Relaxed point defects in Ni4Nb2O9 (Pbcn)

Each is one defect in a periodic cell, named by the atoms that it adds and removes. Nearby atoms may have rearranged, and its site needn't be the most stable one. Unless it was free, the lattice is the bulk crystal's, which may come from another functional.

One O vacancy (Nb16Ni32O71), relaxed in r2SCAN+rVV10+U:
119
Lattice="8.699 -5.064 0 17.3981 0 0 0 0 14.3034" pbc="T T T"
Ni 11.623 -2.572 0.036
Ni 20.314 -2.574 0.028
Ni 1.438 -0.048 0.034
Ni 10.142 -0.035 0.029
O 14.539 -4.184 1.042
O 23.239 -4.184 1.041
O 7.226 -1.654 1.04
O 15.923 -1.655 1.042
O 8.746 -4.233 1.219
O 17.447 -4.235 1.219
O 4.314 -1.701 1.222
O 13.017 -1.7 1.222
O 11.617 -4.231 1.376
O 20.314 -4.23 1.371
O 10.147 -1.698 1.373
O 18.845 -1.698 1.373
Nb 8.439 -2.556 2.074
Nb 17.135 -2.559 2.074
Nb 4.627 -0.022 2.071
Nb 13.326 -0.022 2.073
Ni 11.636 -2.558 2.672
Ni 20.333 -2.56 2.668
Ni 1.434 -0.028 2.671
Ni 10.133 -0.026 2.669
O 13.062 -3.627 3.573
O 21.759 -3.626 3.572
O 7.407 -3.311 3.558
O 10.01 -3.31 3.586
O 16.102 -3.315 3.554
O 18.707 -3.309 3.586
O 8.711 -1.095 3.577
O 17.408 -1.095 3.574
O 3.061 -0.781 3.589
O 5.663 -0.78 3.558
O 11.758 -0.777 3.588
O 14.363 -0.778 3.555
Ni 5.785 -2.562 4.483
Ni 14.484 -2.558 4.483
Ni 7.289 -0.028 4.483
Ni 15.986 -0.028 4.479
Nb 8.981 -2.563 5.083
Nb 17.679 -2.558 5.084
Nb 4.103 -0.038 5.076
Nb 12.795 -0.036 5.083
O 14.504 -4.236 5.778
O 23.204 -4.232 5.775
O 7.272 -1.702 5.778
O 15.97 -1.703 5.774
O 8.674 -4.241 5.921
O 17.373 -4.244 5.927
O 4.409 -1.711 5.936
O 13.111 -1.703 5.92
O 11.583 -4.2 6.092
O 20.281 -4.193 6.112
O 10.198 -1.674 6.118
O 18.892 -1.667 6.11
Ni 5.807 -2.587 7.127
Ni 14.482 -2.583 7.126
Ni 15.979 -0.05 7.116
Ni 7.282 -0.047 7.122
Ni 10.17 -4.987 7.187
Ni 18.853 -5.038 7.176
Ni 11.586 -2.559 7.201
Ni 20.325 -2.496 7.181
O 7.267 -3.429 8.193
O 15.932 -3.413 8.194
O 5.86 -0.893 8.21
O 14.538 -0.883 8.195
O 13 -3.379 8.376
O 21.716 -3.376 8.379
O 8.778 -0.871 8.37
O 17.458 -0.81 8.361
O 18.843 -3.368 8.527
O 11.593 -0.855 8.531
O 2.918 -0.822 8.524
Nb 13.325 -5.052 9.221
Nb 17.142 -2.484 9.212
Nb 13.303 -0.003 9.217
Nb 8.372 -2.478 9.296
Ni 18.822 -5.038 9.818
Ni 10.12 -4.946 9.768
Ni 11.558 -2.549 9.797
Ni 20.315 -2.499 9.817
O 11.738 -4.286 10.748
O 14.343 -4.288 10.716
O 20.438 -4.282 10.745
O 23.039 -4.298 10.709
O 8.692 -3.967 10.712
O 17.397 -3.969 10.721
O 9.968 -1.773 10.723
O 16.09 -1.756 10.701
O 7.345 -1.74 10.724
O 18.686 -1.732 10.72
O 13.019 -1.452 10.717
O 4.339 -1.442 10.729
Ni 15.967 -5.019 11.646
Ni 24.666 -5.049 11.628
Ni 14.462 -2.505 11.625
Ni 5.738 -2.519 11.65
Nb 12.774 -5.036 12.23
Nb 21.471 -5.048 12.222
Nb 17.677 -2.498 12.214
Nb 8.965 -2.52 12.259
O 7.266 -3.37 12.918
O 15.963 -3.361 12.922
O 5.785 -0.836 12.93
O 14.486 -0.837 12.918
O 13.091 -3.363 13.082
O 21.789 -3.371 13.08
O 8.664 -0.834 13.074
O 17.356 -0.825 13.072
O 18.882 -3.407 13.248
O 10.192 -3.414 13.263
O 2.865 -0.882 13.257
O 11.56 -0.887 13.252
Ni 15.97 -5.021 14.277
Ni 24.667 -5.029 14.275
Ni 5.781 -2.489 14.283
Ni 14.491 -2.491 14.27
